Relaxed structures: P63/mmc Re(10-11) on Cmcm Ta3N5(110)

4 cells of Re(10-11) on 1 of Ta3N5(110), with [1-210] along [1-10]; the film is strained by +1.8% and −0.5% in the plane and −0.5% along its normal. The learned potential PET-MAD placed the film on the substrate, for up to three pairs of terminations. DFT then relaxed up to 6 Å on each side of the interface, with the rest of the substrate held and the rest of the film rigid, and the same atoms of each slab alone.

The strained slab of P63/mmc Re(10-11) alone (Re48), relaxed in r2SCAN+rVV10:
48
Lattice="5.4743 0 0 0 10.272 0 0 0 24" pbc="T T F"
Re 1.324 0.891 6.649
Re 5.305 6.027 6.65
Re 4.033 1.291 6.728
Re 2.597 6.426 6.728
Re 2.582 3.407 6.991
Re 5.451 3.498 6.951
Re 4.048 8.541 6.992
Re 1.18 8.635 6.95
Re 3.969 5.043 8.697
Re 1.26 5.06 8.738
Re 2.662 10.178 8.696
Re 5.37 10.196 8.738
Re 1.278 2.237 8.973
Re 4.011 2.252 9.024
Re 2.62 7.387 9.025
Re 5.353 7.373 8.973
Re 2.619 3.902 10.816
Re 5.371 3.92 10.801
Re 4.011 9.038 10.815
Re 1.259 9.056 10.801
Re 2.636 1.119 11.13
Re 5.37 1.133 11.143
Re 1.261 6.269 11.143
Re 3.994 6.255 11.13
Re 1.262 2.72 12.883
Re 3.999 2.72 12.883
Re 2.631 7.856 12.883
Re 5.368 7.856 12.883
Re 2.631 5.077 13.228
Re 5.368 5.077 13.228
Re 1.262 10.213 13.228
Re 4 10.213 13.228
Re 2.632 1.596 15.013
Re 5.369 1.596 15.013
Re 1.263 6.732 15.013
Re 4 6.732 15.013
Re 1.263 3.968 15.354
Re 4 3.968 15.354
Re 2.631 9.104 15.354
Re 5.369 9.104 15.354
Re 1.267 0.437 17.023
Re 4.004 0.437 17.023
Re 2.635 5.573 17.023
Re 5.372 5.573 17.023
Re 2.635 2.753 17.299
Re 5.372 2.753 17.299
Re 1.266 7.889 17.299
Re 4.003 7.889 17.299
